Relaxed structures: Pm-3m MgAg(110) on Pm-3m MgAu(110)

2 cells of MgAg(110) on 2 of MgAu(110), with [1-1-1] along [1-11]; the film is strained by −1.0% and −1.0% in the plane and +0.7% along its normal. The learned potential PET-MAD placed the film on the substrate, for up to three pairs of terminations. DFT then relaxed up to 6 Å on each side of the interface, with the rest of the substrate held and the rest of the film rigid, and the same atoms of each slab alone.

The interface (10 Ag, 10 Au and 20 Mg atoms), relaxed in r2SCAN+rVV10:
40
Lattice="3.2533 4.6009 0 -3.2533 4.6009 0 0 0 34.56" pbc="T T F"
Mg -0.001 0 6.811
Mg 0 4.601 6.811
Au -1.626 6.899 6.974
Au 1.627 6.899 6.974
Mg -0.002 2.301 9.17
Au -1.63 4.6 9.167
Au 1.623 4.6 9.167
Mg -0.002 6.902 9.17
Mg 0 0 11.462
Au -1.627 2.3 11.462
Au 1.627 2.3 11.462
Mg 0 4.601 11.462
Au -1.626 4.62 13.746
Mg 0.002 2.325 13.77
Au 1.631 4.625 13.755
Mg 0.001 6.92 13.772
Mg 0.003 0.042 16.028
Mg 0.004 4.643 16.028
Au -1.625 2.343 16.098
Au 1.63 2.342 16.1
Mg 0.004 2.359 18.345
Mg 0.002 6.956 18.343
Ag -1.627 4.656 18.371
Ag 1.631 4.66 18.381
Mg 0.007 0.063 20.678
Ag -1.623 2.365 20.672
Ag 1.628 2.368 20.674
Mg 0.003 4.667 20.677
Mg 0.005 2.375 22.993
Ag -1.621 4.676 22.993
Ag 1.632 4.676 22.993
Mg 0.005 6.976 22.993
Mg 0.006 0.074 25.265
Mg 0.006 4.675 25.265
Ag -1.622 2.374 25.364
Ag 1.631 2.374 25.364
Ag -1.62 4.679 27.495
Ag 1.633 4.679 27.495
Mg 0.006 2.378 27.749
Mg 0.006 6.979 27.749

The strained slab of Pm-3m MgAg(110) alone (10 Ag and 10 Mg atoms), relaxed in r2SCAN+rVV10:
20
Lattice="3.2533 4.6009 0 -3.2533 4.6009 0 0 0 23.04" pbc="T T F"
Mg 0.007 2.379 6.762
Mg 0.007 6.979 6.762
Ag -1.619 4.679 7.019
Ag 1.634 4.679 7.019
Ag -1.622 2.374 9.147
Ag 1.631 2.374 9.147
Mg 0.006 0.074 9.248
Mg 0.006 4.675 9.248
Mg 0.005 2.375 11.522
Ag -1.621 4.676 11.522
Ag 1.632 4.676 11.522
Mg 0.005 6.976 11.522
Mg 0.006 0.074 13.793
Mg 0.006 4.675 13.793
Ag -1.622 2.374 13.893
Ag 1.631 2.374 13.893
Ag -1.62 4.679 16.023
Ag 1.633 4.679 16.023
Mg 0.006 2.378 16.278
Mg 0.006 6.979 16.278
